Relaxed point defects in WN2Be (P63mc)

Each is one defect in a periodic cell, named by the atoms that it adds and removes. Nearby atoms may have rearranged, and its site needn't be the most stable one. Unless it was free, the lattice is the bulk crystal's, which may come from another functional.

One interstitial N atom (Be24N49W24, charge -3), loosely relaxed in r2SCAN+rVV10:
97
Lattice="8.5331 4.9266 0 0 9.8531 0 0 0 10.0656" pbc="T T T"
N 8.49 14.753 0.352
N 2.836 1.638 1.182
N 0.011 1.972 1.21
N 6.796 3.923 1.214
N 1.434 4.141 1.184
N 4.225 4.098 1.186
N 2.864 6.544 1.184
N 5.696 6.563 1.18
N 1.714 8.877 1.211
N 4.301 9.027 1.186
N 7.1 9.064 1.186
N 5.661 11.464 1.185
N 8.531 11.509 1.177
W 0.007 9.849 2.173
W 1.436 2.499 2.442
W 0.004 4.945 2.434
W 2.848 4.925 2.439
W 5.653 4.913 2.442
W 1.454 7.366 2.438
W 4.281 7.381 2.437
W 7.109 7.419 2.439
W 2.887 9.842 2.444
W 5.694 9.851 2.439
W 4.253 12.306 2.437
W 7.082 12.287 2.44
N 0.007 1.63 3.846
N 1.422 9.034 3.849
N 7.136 13.967 3.831
N 1.434 4.114 3.857
N 4.262 4.103 3.859
N 0.008 6.543 3.861
N 2.855 6.559 3.856
N 5.671 6.583 3.865
N 4.285 9.029 3.858
N 7.115 9.037 3.854
N 2.872 11.505 3.865
N 5.69 11.483 3.86
Be 0.004 3.263 4.591
Be 2.861 3.273 4.611
Be 1.41 5.742 4.607
Be 7.174 5.716 4.569
Be 4.274 5.765 4.607
Be 2.827 8.222 4.594
Be 5.681 8.198 4.608
Be 0.007 8.274 4.569
Be 1.371 10.641 4.572
Be 4.269 10.688 4.61
Be 7.133 10.667 4.607
Be 5.706 13.144 4.591
N 1.433 0.827 6.184
N 0.002 3.295 6.192
N 2.844 3.292 6.208
N 5.68 3.28 6.193
N 1.432 5.742 6.205
N 4.259 5.741 6.205
N 7.101 5.755 6.18
N 0.001 8.199 6.18
N 2.859 8.206 6.194
N 5.69 8.223 6.206
N 4.273 10.669 6.208
N 7.103 10.67 6.204
W 1.417 2.474 7.434
W 4.26 2.459 7.441
W 5.679 4.924 7.429
W 8.53 4.927 7.412
W 1.431 7.386 7.428
W 4.271 7.384 7.439
W 7.111 7.404 7.429
W 2.848 9.849 7.434
W 8.53 9.858 7.437
W 7.1 12.312 7.428
W 2.843 4.928 7.454
W 5.689 9.856 7.454
N 0.001 8.134 8.748
N 1.477 0.856 8.765
N 5.653 3.267 8.825
N 7.043 5.791 8.752
N 2.882 8.188 8.817
N 8.53 8.262 8.818
N 2.836 3.284 8.86
N 4.268 5.742 8.859
N 1.423 5.755 8.857
N 5.693 8.212 8.858
N 4.26 10.67 8.86
N 7.106 10.681 8.858
Be 2.841 1.645 9.635
Be 1.4 4.091 9.643
Be 4.28 4.101 9.645
Be 2.832 6.595 9.642
Be 5.684 6.573 9.633
Be 4.24 9.027 9.644
Be 7.127 9.016 9.643
Be 5.69 11.513 9.643
Be 8.531 11.497 9.63
Be 7.24 4.185 9.747
Be 8.527 6.344 9.76
Be 1.231 9.14 9.761

One interstitial N atom (Be24N49W24, charge -2, atomic moments summing to 0.8 μB), loosely relaxed in r2SCAN+rVV10:
97
Lattice="8.5331 4.9266 0 0 9.8531 0 0 0 10.0656" pbc="T T T"
N 8.515 14.767 0.366
N 2.83 1.635 1.182
N 0.002 1.967 1.216
N 6.817 3.937 1.222
N 1.431 4.138 1.187
N 4.23 4.097 1.189
N 2.866 6.547 1.186
N 5.699 6.561 1.184
N 1.707 8.87 1.215
N 4.297 9.022 1.187
N 7.101 9.063 1.189
N 5.664 11.468 1.188
N 8.53 11.511 1.182
W 8.529 14.776 2.218
W 1.426 2.504 2.44
W 0.004 4.949 2.436
W 2.843 4.93 2.435
W 5.648 4.906 2.443
W 1.459 7.364 2.438
W 4.285 7.378 2.437
W 7.11 7.429 2.44
W 2.886 9.834 2.439
W 5.687 9.85 2.435
W 4.248 12.301 2.437
W 7.074 12.289 2.442
N 0.002 1.635 3.82
N 1.42 9.033 3.818
N 7.112 9.042 3.849
N 7.119 13.96 3.818
N 1.43 4.116 3.851
N 4.256 4.1 3.852
N 0.004 6.556 3.851
N 2.856 6.559 3.852
N 5.681 6.574 3.853
N 4.282 9.026 3.852
N 2.856 11.498 3.851
N 5.682 11.481 3.853
Be 0.001 3.283 4.599
Be 2.852 3.276 4.614
Be 1.415 5.745 4.612
Be 7.146 5.729 4.577
Be 4.27 5.756 4.613
Be 0.002 8.246 4.575
Be 2.842 8.212 4.6
Be 5.685 8.203 4.612
Be 1.392 10.655 4.577
Be 4.266 10.682 4.614
Be 7.123 10.67 4.613
Be 5.687 13.135 4.601
N 1.432 0.827 6.181
N 0.003 3.294 6.193
N 2.846 3.292 6.207
N 1.433 5.742 6.205
N 4.26 5.74 6.206
N 7.102 5.754 6.18
N 0.002 8.199 6.178
N 2.856 8.206 6.194
N 5.692 8.222 6.205
N 4.276 10.67 6.207
N 7.104 10.67 6.206
N 5.681 13.132 6.195
W 1.423 2.473 7.433
W 4.26 2.46 7.442
W 0.001 4.934 7.438
W 5.682 4.923 7.431
W 8.531 4.925 7.409
W 1.429 7.385 7.429
W 4.274 7.386 7.439
W 7.111 7.401 7.431
W 2.851 9.852 7.432
W 7.105 12.314 7.431
W 2.844 4.925 7.453
W 5.688 9.854 7.453
N 1.478 0.853 8.761
N 5.658 3.268 8.83
N 7.049 5.787 8.756
N 0.004 8.139 8.754
N 2.879 8.19 8.822
N 8.531 8.254 8.824
N 2.839 3.284 8.864
N 4.27 5.743 8.861
N 1.424 5.753 8.861
N 5.694 8.211 8.862
N 4.262 10.67 8.863
N 7.108 10.68 8.861
Be 2.841 1.643 9.63
Be 1.402 4.091 9.638
Be 4.284 4.1 9.641
Be 2.836 6.593 9.637
Be 5.685 6.572 9.631
Be 4.241 9.026 9.638
Be 7.128 9.017 9.639
Be 5.692 11.515 9.639
Be 8.532 11.496 9.629
Be 7.265 4.201 9.745
Be 8.525 6.349 9.748
Be 1.234 9.137 9.747

One interstitial Be atom (Be25N48W24, charge +2), loosely relaxed in r2SCAN+rVV10:
97
Lattice="8.5331 4.9266 0 0 9.8531 0 0 0 10.0656" pbc="T T T"
N 1.418 4.13 1.143
N 4.264 4.123 1.144
N 5.692 6.583 1.142
N 7.107 9.051 1.145
N 5.676 11.509 1.144
N 2.838 1.654 1.156
N 7.111 4.122 1.153
N 0 6.593 1.155
N 2.839 6.589 1.155
N 8.532 6.582 1.154
N 1.417 9.049 1.18
N 4.257 9.049 1.156
W 1.422 2.494 2.376
W 4.262 2.484 2.385
W 0 4.946 2.383
W 2.844 4.941 2.382
W 5.688 4.942 2.383
W 8.527 4.943 2.409
W 1.426 7.401 2.412
W 4.275 7.398 2.376
W 7.113 7.408 2.384
W 2.844 9.87 2.412
W 5.684 9.869 2.386
W 7.099 12.326 2.376
N 2.851 1.681 3.797
N 1.423 4.129 3.794
N 4.269 4.121 3.793
N 7.089 4.114 3.797
N 2.864 6.568 3.8
N 5.697 6.579 3.794
N 8.528 6.608 3.799
N 4.29 9.038 3.8
N 7.113 9.048 3.791
N 1.412 9.05 3.842
N 5.682 11.507 3.795
N 8.518 11.496 3.799
Be 1.419 1.095 4.533
Be 3.097 8.08 4.548
Be 8.32 13.033 4.528
Be 2.856 3.334 4.57
Be 5.654 3.295 4.574
Be 4.295 5.73 4.572
Be 1.42 5.754 4.578
Be 7.099 5.776 4.578
Be 5.731 8.226 4.572
Be 8.52 8.261 4.57
Be 4.278 10.703 4.579
Be 7.087 10.667 4.571
Be 1.429 9.049 5.528
N 0.045 8.253 6.141
N 2.799 8.255 6.141
N 1.421 10.64 6.14
N 2.843 3.298 6.18
N 5.692 3.302 6.183
N 1.422 5.764 6.19
N 4.26 5.767 6.181
N 7.108 5.765 6.189
N 5.684 8.231 6.181
N 8.531 8.223 6.181
N 4.266 10.69 6.19
N 7.113 10.692 6.18
W 1.421 2.483 7.414
W 4.266 2.484 7.419
W 2.837 4.935 7.423
W 5.678 4.947 7.422
W 4.262 7.407 7.417
W 7.1 7.409 7.422
W 5.692 9.879 7.422
W 8.529 9.866 7.421
W 7.112 12.331 7.412
W 8.504 4.959 7.458
W 1.421 7.374 7.463
W 2.866 9.89 7.462
N 1.417 0.839 8.833
N 0 3.294 8.818
N 2.836 3.292 8.819
N 5.694 3.301 8.816
N 1.418 5.755 8.829
N 4.257 5.773 8.818
N 7.098 5.769 8.828
N 2.84 8.229 8.834
N 5.675 8.23 8.818
N 4.271 10.697 8.829
N 7.112 10.7 8.819
N 8.528 13.155 8.832
Be 2.838 1.671 9.625
Be 1.416 4.12 9.611
Be 4.26 4.123 9.611
Be 7.096 4.118 9.622
Be 2.85 6.584 9.624
Be 5.682 6.587 9.61
Be 8.527 6.598 9.623
Be 4.271 9.044 9.624
Be 1.416 9.051 9.642
Be 7.108 9.05 9.612
Be 5.686 11.515 9.611
Be 8.518 11.511 9.624

One interstitial Be atom (Be25N48W24, charge +1, atomic moments summing to 0.9 μB), loosely relaxed in r2SCAN+rVV10:
97
Lattice="8.5331 4.9266 0 0 9.8531 0 0 0 10.0656" pbc="T T T"
N 1.417 4.131 1.14
N 4.264 4.122 1.141
N 5.691 6.584 1.144
N 7.106 9.051 1.14
N 5.68 11.507 1.139
N 2.839 1.654 1.156
N 7.112 4.12 1.151
N 0 6.588 1.153
N 2.84 6.587 1.157
N 8.53 6.584 1.153
N 1.418 9.049 1.181
N 4.261 9.05 1.158
W 0 0.018 2.406
W 1.421 2.493 2.375
W 4.265 2.481 2.382
W 2.843 4.938 2.383
W 5.69 4.942 2.383
W 1.424 7.406 2.408
W 4.275 7.401 2.379
W 7.112 7.412 2.385
W 2.843 9.866 2.41
W 5.688 9.871 2.383
W 8.525 9.869 2.382
W 7.098 12.327 2.37
N 2.849 1.68 3.802
N 1.421 4.129 3.795
N 4.266 4.121 3.794
N 7.089 4.116 3.799
N 2.861 6.565 3.802
N 5.696 6.581 3.798
N 8.528 6.609 3.802
N 1.416 9.048 3.847
N 4.29 9.039 3.803
N 7.111 9.048 3.794
N 5.682 11.508 3.793
N 8.517 11.494 3.796
Be 1.421 1.089 4.531
Be 3.083 8.088 4.539
Be 8.319 13.031 4.526
Be 2.855 3.334 4.572
Be 5.655 3.297 4.569
Be 4.296 5.734 4.57
Be 1.422 5.756 4.581
Be 7.102 5.77 4.577
Be 5.728 8.22 4.571
Be 8.518 8.259 4.572
Be 4.273 10.695 4.576
Be 7.085 10.666 4.57
Be 1.424 9.045 5.535
N 0.042 8.25 6.13
N 2.803 8.254 6.132
N 1.425 10.637 6.133
N 2.839 3.297 6.181
N 5.684 3.299 6.177
N 1.418 5.771 6.191
N 4.261 5.765 6.177
N 7.11 5.76 6.184
N 5.681 8.23 6.177
N 8.528 8.226 6.18
N 4.26 10.69 6.186
N 7.101 10.696 6.177
W 1.409 2.473 7.412
W 4.268 2.477 7.414
W 2.839 4.939 7.421
W 5.681 4.947 7.42
W 4.262 7.404 7.421
W 7.094 7.403 7.424
W 5.685 9.872 7.417
W 8.525 9.871 7.415
W 7.117 12.347 7.4
W 8.513 4.961 7.456
W 1.431 7.399 7.461
W 2.868 9.881 7.462
N 2.833 3.293 8.818
N 5.693 3.303 8.819
N 1.422 5.761 8.836
N 4.256 5.771 8.829
N 7.094 5.772 8.845
N 5.673 8.227 8.831
N 8.528 8.224 8.824
N 4.272 10.696 8.834
N 7.112 10.706 8.82
N 1.421 0.841 8.854
N 0.009 8.239 8.855
N 2.848 8.231 8.859
Be 2.839 1.666 9.623
Be 1.415 4.124 9.604
Be 4.265 4.122 9.606
Be 7.107 4.116 9.618
Be 2.852 6.585 9.625
Be 5.686 6.584 9.61
Be 8.531 6.591 9.619
Be 4.273 9.041 9.627
Be 1.427 9.051 9.644
Be 7.104 9.05 9.605
Be 5.689 11.514 9.604
Be 8.522 11.516 9.619

One interstitial W atom (Be24N48W25, charge +4, atomic moments summing to 1.9 μB), loosely relaxed in r2SCAN+rVV10:
97
Lattice="8.5331 4.9266 0 0 9.8531 0 0 0 10.0656" pbc="T T T"
Be 5.866 3.389 0.409
Be 8.529 8.004 0.41
Be 2.67 8.31 0.412
N 1.364 4.045 1.106
N 4.344 4.087 1.105
N 2.821 6.646 1.106
N 4.186 9.012 1.105
N 7.164 8.972 1.106
N 5.71 11.574 1.106
N 2.829 1.632 1.186
N 7.12 4.113 1.223
N 0 6.585 1.187
N 5.701 6.56 1.187
N 8.53 6.555 1.224
N 1.409 9.039 1.222
W 2.844 4.925 2.344
W 5.689 9.852 2.344
W 0.002 4.926 2.406
W 4.271 7.389 2.406
W 4.266 12.314 2.406
W 1.449 2.455 2.454
W 5.687 4.95 2.455
W 1.404 7.373 2.454
W 7.087 7.379 2.456
W 2.852 9.876 2.453
W 7.131 12.299 2.454
W 0.001 9.852 2.555
N 1.443 4.122 3.774
N 4.245 4.111 3.775
N 0.002 6.544 3.812
N 2.852 6.541 3.773
N 5.672 6.577 3.815
N 4.293 9.038 3.774
N 7.095 9.047 3.775
N 2.867 11.505 3.812
N 5.685 11.469 3.773
N 0.004 1.655 3.861
N 1.44 9.022 3.856
N 7.101 13.949 3.862
Be 1.454 0.842 4.642
Be 2.861 3.311 4.613
Be 5.69 3.288 4.631
Be 1.433 5.72 4.612
Be 4.232 5.75 4.613
Be 7.075 5.768 4.642
Be 2.841 8.212 4.631
Be 5.669 8.239 4.613
Be 8.53 8.207 4.631
Be 7.096 10.645 4.613
Be 4.295 10.678 4.612
Be 8.531 13.098 4.641
N 2.84 3.285 6.19
N 5.675 3.276 6.207
N 1.425 5.749 6.188
N 4.269 5.742 6.191
N 7.081 5.764 6.2
N 0.002 8.177 6.198
N 2.859 8.2 6.208
N 5.693 8.209 6.19
N 8.532 8.226 6.208
N 1.452 10.689 6.199
N 4.266 10.669 6.189
N 7.108 10.677 6.19
W 1.412 2.471 7.445
W 4.248 2.452 7.428
W -0.001 4.946 7.429
W 2.843 4.926 7.392
W 5.687 4.915 7.447
W 8.531 4.925 7.361
W 1.431 7.391 7.444
W 4.285 7.378 7.43
W 7.118 7.396 7.446
W 2.847 9.841 7.445
W 5.688 9.851 7.392
W 7.101 12.321 7.445
N 1.456 0.84 8.734
N 7.078 5.765 8.736
N 0 8.169 8.735
N 5.619 3.244 8.846
N 2.828 3.288 8.839
N 4.27 5.732 8.84
N 1.431 5.757 8.84
N 2.911 8.17 8.846
N 5.703 8.213 8.84
N 8.531 8.289 8.846
N 4.262 10.659 8.839
N 7.098 10.684 8.839
Be 1.519 4.189 9.518
Be 4.139 4.15 9.519
Be 2.863 6.439 9.517
Be 4.387 9.078 9.516
Be 7.006 9.117 9.519
Be 5.663 11.368 9.518
Be 2.811 1.625 9.607
Be 5.719 6.549 9.608
Be 8.53 11.531 9.608
W 0.003 9.851 9.944

One interstitial W atom (Be24N48W25, charge +2, atomic moments summing to 1.9 μB), loosely relaxed in r2SCAN+rVV10:
97
Lattice="8.5331 4.9266 0 0 9.8531 0 0 0 10.0656" pbc="T T T"
N 1.405 4.108 1.143
N 4.238 4.1 1.14
N 2.824 6.579 1.146
N 5.65 6.596 1.141
N 8.523 6.604 1.136
N 7.104 9.062 1.144
N 7.073 4.106 1.153
N 1.409 9.043 1.183
N 4.26 9.049 1.152
N 2.855 11.494 1.157
N 5.693 11.514 1.16
N 8.523 11.504 1.161
W 1.425 2.456 2.385
W 4.269 2.47 2.39
W 2.822 4.924 2.367
W 5.644 4.959 2.365
W 8.484 4.968 2.355
W 1.409 7.389 2.39
W 4.243 7.406 2.383
W 7.084 7.41 2.369
W 2.854 9.865 2.399
W 5.692 9.867 2.382
W 8.53 9.853 2.387
W 7.12 12.342 2.408
N 8.499 6.673 3.683
N 1.423 4.082 3.793
N 4.228 4.116 3.794
N 6.95 4.178 3.777
N 0.02 6.53 3.81
N 2.82 6.554 3.8
N 5.623 6.615 3.77
N 4.294 9.045 3.81
N 7.105 9.044 3.795
N 2.893 11.503 3.799
N 5.717 11.507 3.807
N 1.556 8.967 3.93
Be 2.828 3.266 4.569
Be 1.443 5.593 4.561
Be 4.043 5.693 4.563
Be 2.975 8.15 4.588
Be 5.716 8.238 4.572
Be 8.51 8.19 4.564
Be 4.46 10.67 4.57
Be 7.128 10.668 4.575
Be 5.679 13.087 4.565
Be 0.563 7.676 4.822
W 8.48 5.041 4.93
Be 6.228 5.646 4.898
Be 2.237 10.47 4.865
N 1.447 0.847 6.239
N 2.834 3.288 6.187
N 5.69 3.302 6.192
N 1.416 5.774 6.169
N 4.3 5.756 6.162
N 2.861 8.217 6.206
N 5.7 8.22 6.195
N 8.528 8.21 6.195
N 4.248 10.68 6.173
N 7.111 10.693 6.189
N 8.532 13.158 6.212
N 7.069 5.791 6.262
W 4.258 2.474 7.423
W 2.839 4.937 7.412
W 4.276 7.4 7.431
W 5.687 9.87 7.423
W 8.53 9.87 7.422
W 7.098 12.326 7.442
W 1.419 2.491 7.456
W 5.669 4.92 7.468
W 8.527 4.948 7.54
W 1.437 7.4 7.458
W 7.106 7.427 7.468
W 2.859 9.848 7.469
N 2.843 3.302 8.823
N 5.674 3.287 8.837
N 1.422 5.757 8.824
N 4.251 5.755 8.825
N 2.85 8.215 8.848
N 5.681 8.235 8.833
N 8.531 8.242 8.837
N 4.27 10.689 8.832
N 7.108 10.689 8.826
N 1.424 0.833 8.877
N 7.095 5.765 8.875
N 8.531 13.148 8.869
Be 2.846 1.652 9.633
Be 1.412 4.131 9.621
Be 4.236 4.104 9.621
Be 7.088 4.107 9.644
Be 2.846 6.568 9.623
Be 5.676 6.59 9.625
Be 8.528 6.607 9.633
Be 4.282 9.042 9.63
Be 7.11 9.071 9.624
Be 5.679 11.506 9.633
Be 8.523 11.507 9.634
Be 1.429 9.038 9.665

One interstitial W atom (Be24N48W25, charge +5, atomic moments summing to 1 μB), loosely relaxed in r2SCAN+rVV10:
97
Lattice="8.5331 4.9266 0 0 9.8531 0 0 0 10.0656" pbc="T T T"
Be 5.855 3.388 0.409
Be 8.525 8.015 0.411
Be 2.688 8.3 0.42
N 1.364 4.045 1.106
N 4.342 4.088 1.103
N 2.822 6.644 1.106
N 4.189 9.013 1.106
N 7.163 8.974 1.103
N 5.711 11.574 1.106
N 7.126 4.123 1.2
N 8.524 6.547 1.201
N 0 6.581 1.188
N 5.698 6.563 1.187
N 1.412 9.036 1.208
N 2.833 11.488 1.188
W 2.846 4.924 2.345
W 5.69 9.851 2.345
W 4.269 2.465 2.407
W 0 4.924 2.407
W 4.27 7.387 2.409
W 1.447 2.45 2.45
W 5.686 4.95 2.451
W 1.404 7.372 2.452
W 7.088 7.381 2.452
W 0.003 9.851 2.543
W 2.849 9.877 2.451
W 7.134 12.3 2.45
N 1.442 4.118 3.771
N 4.248 4.112 3.774
N 0 6.546 3.807
N 2.851 6.542 3.774
N 5.674 6.576 3.812
N 4.292 9.039 3.774
N 7.095 9.045 3.774
N 2.864 11.505 3.807
N 5.687 11.471 3.771
N 0.003 1.65 3.854
N 1.437 9.023 3.851
N 7.105 13.951 3.854
Be 1.451 0.84 4.641
Be 2.86 3.311 4.611
Be 5.692 3.29 4.629
Be 1.435 5.719 4.61
Be 4.234 5.75 4.615
Be 7.078 5.766 4.64
Be 2.838 8.214 4.633
Be 5.669 8.238 4.613
Be 8.529 8.204 4.629
Be 7.095 10.647 4.612
Be 4.296 10.676 4.61
Be 8.531 13.102 4.641
N 0 3.298 6.21
N 2.836 3.286 6.192
N 4.27 5.742 6.196
N 1.426 5.754 6.191
N 7.081 5.764 6.202
N 0.003 8.178 6.202
N 2.855 8.203 6.214
N 5.694 8.209 6.195
N 1.451 10.687 6.203
N 4.262 10.665 6.191
N 7.105 10.679 6.194
N 5.676 13.128 6.21
W 1.413 2.468 7.446
W 0.002 4.947 7.428
W 2.842 4.927 7.391
W 8.526 4.927 7.357
W 4.283 7.38 7.429
W 5.685 9.85 7.391
W 4.247 12.303 7.427
W 7.102 12.323 7.446
W 5.69 4.915 7.454
W 1.431 7.388 7.451
W 7.118 7.394 7.453
W 2.85 9.844 7.451
N 1.441 0.837 8.767
N 5.618 3.244 8.841
N 2.829 3.286 8.835
N 4.268 5.733 8.837
N 1.428 5.754 8.838
N 7.083 5.763 8.756
N 2.912 8.17 8.844
N 5.7 8.214 8.838
N 8.531 8.29 8.841
N 4.262 10.663 8.838
N 7.1 10.685 8.834
N 8.527 13.109 8.767
Be 1.522 4.186 9.521
Be 4.135 4.155 9.521
Be 2.862 6.433 9.521
Be 4.391 9.082 9.521
Be 7.001 9.119 9.521
Be 5.668 11.366 9.521
Be -0.001 6.576 9.615
Be 5.696 6.563 9.613
Be 2.838 11.49 9.616
W 0.016 9.844 9.916

One interstitial W atom (Be24N48W25, charge +3, atomic moments summing to 2.8 μB), loosely relaxed in r2SCAN+rVV10:
97
Lattice="8.5331 4.9266 0 0 9.8531 0 0 0 10.0656" pbc="T T T"
Be 5.856 3.381 0.41
Be 8.532 8.016 0.41
Be 2.675 8.308 0.41
N 1.366 4.051 1.105
N 4.34 4.085 1.105
N 2.824 6.643 1.105
N 4.191 9.011 1.105
N 7.164 8.976 1.105
N 5.707 11.57 1.105
N -0.001 1.659 1.213
N 7.095 4.096 1.213
N 0.001 6.584 1.183
N 5.703 6.56 1.184
N 1.436 9.023 1.212
N 2.831 11.486 1.183
W 2.848 4.924 2.34
W 5.692 9.852 2.34
W 0.001 4.929 2.405
W 4.273 7.385 2.405
W 4.265 12.313 2.405
W 1.449 2.452 2.454
W 5.687 4.952 2.456
W 1.405 7.371 2.454
W 7.089 7.378 2.456
W 0.002 9.852 2.515
W 2.852 9.877 2.454
W 7.134 12.297 2.454
N 1.444 4.121 3.777
N 4.245 4.11 3.777
N 0.004 6.542 3.818
N 2.853 6.54 3.777
N 5.67 6.579 3.82
N 4.295 9.038 3.777
N 7.096 9.048 3.777
N 2.869 11.505 3.818
N 5.686 11.468 3.777
N 0.002 1.645 3.861
N 1.432 9.026 3.86
N 7.109 13.954 3.861
Be 1.433 0.827 4.645
Be 2.86 3.306 4.613
Be 5.691 3.287 4.626
Be 1.43 5.721 4.613
Be 4.236 5.752 4.613
Be 7.097 5.754 4.647
Be 2.837 8.214 4.626
Be 5.669 8.234 4.613
Be 8.531 8.207 4.626
Be 7.099 10.649 4.613
Be 4.292 10.679 4.613
Be 8.532 13.123 4.646
N 1.44 0.832 6.203
N 2.834 3.28 6.187
N 5.67 3.274 6.202
N 4.272 5.742 6.187
N 1.422 5.755 6.188
N 7.091 5.758 6.207
N 2.864 8.199 6.202
N 5.695 8.207 6.188
N 8.532 8.231 6.202
N 4.259 10.668 6.188
N 7.109 10.683 6.187
N 8.531 13.115 6.204
W 1.402 2.47 7.444
W 4.247 2.455 7.427
W 2.845 4.925 7.391
W 5.685 4.906 7.444
W 1.437 7.406 7.444
W 4.284 7.378 7.428
W 7.127 7.4 7.445
W 2.835 9.831 7.444
W 0.002 9.852 7.394
W 5.69 9.852 7.391
W 8.529 9.873 7.427
W 7.093 12.326 7.444
N 1.472 0.85 8.749
N 7.06 5.775 8.748
N 8.531 13.078 8.748
N 5.615 3.242 8.849
N 2.827 3.29 8.84
N 4.268 5.73 8.84
N 1.434 5.758 8.838
N 2.916 8.168 8.849
N 5.703 8.216 8.84
N 8.531 8.295 8.849
N 4.263 10.656 8.838
N 7.096 10.684 8.841
Be 1.522 4.193 9.515
Be 4.138 4.15 9.516
Be 2.866 6.437 9.515
Be 4.39 9.077 9.515
Be 7.007 9.119 9.516
Be 5.662 11.363 9.515
Be 2.793 1.614 9.602
Be 5.738 6.539 9.603
Be 8.531 11.552 9.602
W 0 9.852 9.975

One interstitial W atom (Be24N48W25, charge +1, atomic moments summing to 1 μB), loosely relaxed in r2SCAN+rVV10:
97
Lattice="8.5331 4.9266 0 0 9.8531 0 0 0 10.0656" pbc="T T T"
N 1.411 4.109 1.145
N 4.248 4.099 1.14
N 2.838 6.575 1.143
N 5.66 6.592 1.144
N 8.528 6.601 1.138
N 4.274 9.039 1.148
N 7.11 9.053 1.147
N 7.083 4.109 1.157
N 1.418 9.04 1.178
N 2.862 11.5 1.152
N 5.697 11.509 1.159
N 8.524 11.497 1.16
W 1.431 2.451 2.38
W 4.275 2.471 2.388
W 2.83 4.923 2.368
W 5.651 4.956 2.372
W 8.501 4.964 2.367
W 1.415 7.379 2.38
W 4.245 7.406 2.382
W 7.09 7.401 2.381
W 8.532 9.849 2.388
W 2.866 9.864 2.383
W 5.695 9.861 2.383
W 7.125 12.342 2.405
N 8.513 6.673 3.689
N 1.425 4.087 3.797
N 4.231 4.115 3.798
N 6.954 4.161 3.776
N 0.016 6.528 3.81
N 2.822 6.552 3.8
N 5.624 6.609 3.779
N 4.293 9.044 3.808
N 7.106 9.043 3.799
N 2.901 11.505 3.8
N 5.714 11.504 3.809
N 1.545 8.973 3.885
Be 2.828 3.272 4.573
Be 1.436 5.618 4.568
Be 4.061 5.702 4.564
Be 2.954 8.157 4.574
Be 5.711 8.24 4.574
Be 8.513 8.171 4.567
Be 4.43 10.676 4.57
Be 7.127 10.665 4.58
Be 5.678 13.087 4.566
Be 0.471 7.766 4.758
Be 2.134 10.49 4.799
W 8.483 5.019 4.947
Be 6.277 5.64 4.876
N 1.441 0.858 6.236
N 2.836 3.29 6.191
N 5.693 3.301 6.192
N 1.423 5.765 6.179
N 4.29 5.754 6.167
N 2.858 8.215 6.196
N 5.696 8.223 6.195
N 8.527 8.211 6.198
N 4.259 10.681 6.177
N 7.11 10.693 6.194
N 8.531 13.137 6.224
N 7.063 5.807 6.262
W 4.26 2.466 7.428
W 0.002 4.945 7.426
W 2.844 4.94 7.423
W 4.275 7.396 7.435
W 5.683 9.867 7.431
W 1.416 2.493 7.459
W 5.666 4.923 7.475
W 8.521 4.943 7.529
W 1.439 7.405 7.456
W 7.103 7.434 7.471
W 2.855 9.845 7.463
W 7.098 12.326 7.454
N 2.846 3.302 8.831
N 5.675 3.285 8.846
N 1.423 5.759 8.831
N 4.251 5.757 8.835
N 5.676 8.235 8.842
N 8.532 8.242 8.846
N 4.267 10.687 8.837
N 7.108 10.686 8.834
N 1.423 0.832 8.879
N 7.097 5.764 8.878
N 2.849 8.215 8.851
N 8.53 13.149 8.879
Be 2.846 1.65 9.629
Be 1.414 4.13 9.623
Be 4.242 4.103 9.621
Be 7.098 4.111 9.647
Be 2.848 6.573 9.622
Be 5.677 6.588 9.627
Be 8.53 6.597 9.633
Be 4.278 9.038 9.627
Be 7.11 9.069 9.627
Be 5.679 11.505 9.633
Be 8.527 11.51 9.634
Be 1.426 9.042 9.661

N in place of one Be atom (Be23N49W24, charge +1), loosely relaxed in r2SCAN+rVV10:
96
Lattice="8.5331 4.9266 0 0 9.8531 0 0 0 10.0656" pbc="T T T"
N 8.45 6.61 0.044
N 2.828 1.635 1.176
N 1.414 4.088 1.179
N 4.276 4.112 1.171
N 7.124 4.113 1.184
N 2.841 6.567 1.165
N 5.7 6.579 1.194
N 8.456 6.572 1.234
N 1.411 9.045 1.181
N 4.259 9.032 1.178
N 7.106 9.011 1.193
N 5.686 11.494 1.165
N 8.528 11.483 1.173
W 1.46 2.471 2.438
W 4.263 2.464 2.4
W 2.839 4.925 2.401
W 5.691 4.929 2.424
W 1.419 7.385 2.403
W 4.255 7.384 2.409
W 2.841 9.848 2.422
W 8.526 9.848 2.422
W 5.685 9.86 2.408
W 7.104 12.315 2.404
W 7.051 7.421 2.5
W 0.01 9.803 2.461
N 0.002 1.64 3.83
N 2.847 1.647 3.821
N 1.422 4.106 3.824
N 4.254 4.102 3.807
N 2.835 6.564 3.799
N 5.656 6.557 3.842
N 1.423 9.017 3.828
N 4.263 9.031 3.815
N 7.101 9.059 3.841
N 5.68 11.5 3.799
N 8.527 11.498 3.808
N 7.099 13.948 3.835
Be 1.416 0.825 4.623
Be 0.009 3.282 4.628
Be 2.85 3.295 4.626
Be 4.257 5.746 4.609
Be 7.111 5.737 4.632
Be 1.427 5.764 4.599
Be 2.84 8.196 4.606
Be 5.656 8.226 4.63
Be 4.276 10.681 4.604
Be 7.104 10.679 4.606
Be 5.675 13.122 4.604
Be 8.523 13.119 4.626
N 0.006 3.286 6.219
N 2.841 3.275 6.221
N 4.251 5.747 6.204
N 7.116 5.746 6.223
N 1.447 5.763 6.195
N 0.008 8.223 6.22
N 2.862 8.188 6.2
N 5.708 8.203 6.224
N 1.435 10.669 6.211
N 4.297 10.675 6.199
N 7.102 10.693 6.201
N 5.687 13.118 6.201
W 2.845 4.92 7.444
W 5.673 4.908 7.418
W 0.013 4.959 7.409
W 1.432 7.396 7.441
W 4.284 7.382 7.446
W 2.885 9.835 7.415
W 5.706 9.849 7.445
W 4.267 12.308 7.443
W 7.12 12.323 7.444
W 0.015 0.012 7.468
W 1.421 2.451 7.466
W 7.133 7.383 7.47
N 0.012 3.415 8.763
N 4.264 5.74 8.842
N 7.026 5.684 8.778
N 1.429 5.761 8.839
N 2.864 8.205 8.839
N 1.528 10.616 8.76
N 4.284 10.663 8.839
N 7.12 10.684 8.841
N 5.685 13.129 8.84
N 2.844 3.278 8.857
N 0.009 8.218 8.858
N 5.706 8.204 8.859
Be 2.804 1.622 9.609
Be 1.401 4.095 9.608
Be 4.264 4.1 9.617
Be 7.117 4.125 9.614
Be 0.005 6.573 9.618
Be 2.849 6.571 9.61
Be 5.732 6.557 9.625
Be 4.277 9.028 9.623
Be 7.154 8.999 9.624
Be 1.419 9.08 9.614
Be 5.693 11.49 9.61
